Relaxed point defects in In3GaAs4 (P-43m)

Each is one defect in a periodic cell, named by the atoms that it adds and removes. Nearby atoms may have rearranged, and its site needn't be the most stable one. Unless it was free, the lattice is the bulk crystal's, which may come from another functional.

One interstitial Pd atom (As32Ga8In24Pd), relaxed in r2SCAN+rVV10 with the lattice free:
65
Lattice="11.9557 0.0007 0.0007 0.0007 11.9557 -0.0007 0.0007 -0.0007 11.9557" pbc="T T T"
As 1.401 1.401 1.381
As 7.411 1.439 1.419
As 4.593 4.592 1.381
As 10.54 4.554 1.419
As 1.441 7.41 1.419
As 7.426 7.425 1.427
As 4.555 10.538 1.418
As 10.525 10.524 1.427
In 2.998 0.018 2.976
In 8.975 0.019 2.977
In 0.02 2.994 2.974
Pd 3.022 2.972 2.951
In 5.976 2.996 2.976
In 2.999 5.974 2.974
In 8.975 5.974 2.976
In 0.02 8.974 2.976
In 5.976 8.974 2.976
As 10.54 1.44 4.533
As 7.41 4.553 4.533
As 4.555 7.41 4.533
As 10.527 7.423 4.525
As 1.441 10.539 4.532
As 7.427 10.524 4.525
As 4.593 1.401 4.572
As 1.409 4.585 4.564
Ga 0.005 0.004 5.969
In 2.999 2.994 5.953
In 8.975 2.997 5.954
Ga 5.99 5.989 5.969
Ga 11.928 6.022 6.002
In 2.998 8.974 5.953
In 8.977 8.973 5.963
Ga 6.03 11.92 6.007
As 1.441 1.439 7.389
As 7.426 1.447 7.404
As 10.527 4.545 7.402
As 4.555 4.553 7.389
As 1.449 7.422 7.402
As 7.422 7.419 7.398
As 4.547 10.524 7.404
As 10.531 10.529 7.398
In 2.997 0.018 8.954
In 8.976 0.008 8.954
In 0.02 2.996 8.954
In 5.976 2.996 8.954
In 2.998 5.974 8.954
In 8.977 5.984 8.952
In 0.011 8.972 8.952
In 5.986 8.974 8.953
As 4.555 1.439 10.518
As 10.525 1.447 10.504
As 7.427 4.546 10.503
As 1.441 4.553 10.519
As 4.547 7.424 10.503
As 10.531 7.419 10.508
As 1.449 10.523 10.503
As 7.421 10.529 10.508
Ga 5.99 0.003 11.939
Ga 0.005 5.989 11.939
Ga 6.03 6.028 11.9
In 8.976 8.974 11.943
Ga 11.923 11.92 11.9
In 2.999 2.995 11.953
In 8.976 2.996 11.954
In 2.998 8.974 11.953
